Relaxed structures from a DFT study of SiP (Cmc21)

They can include metastable forms and reference structures, such as a clean host or a free molecule. Learned potentials proposed many of the starting structures, and made any amorphous part.

A crystal (SiP), relaxed in rev-vdW-DF2:
{"group": "Cmc2_1", "cell": {"a": 3.53, "b": 20.601, "c": 13.654}, "sites": [["P", "4a", 0, 0, 0.6367], ["P", "4a", 0, 0.1136, 0.4315], ["P", "4a", 0, 0.2312, 0.8804], ["P", "4a", 0, 0.3104, 0.1344], ["P", "4a", 0, 0.3446, 0.5858], ["P", "4a", 0, 0.4586, 0.3831], ["Si", "4a", 0, 0.0602, 0.7798], ["Si", "4a", 0, 0.171, 0.7376], ["Si", "4a", 0, 0.2018, 0.1651], ["Si", "4a", 0, 0.2046, 0.337], ["Si", "4a", 0, 0.4328, 0.8522], ["Si", "4a", 0, 0.4357, 0.6802]]}
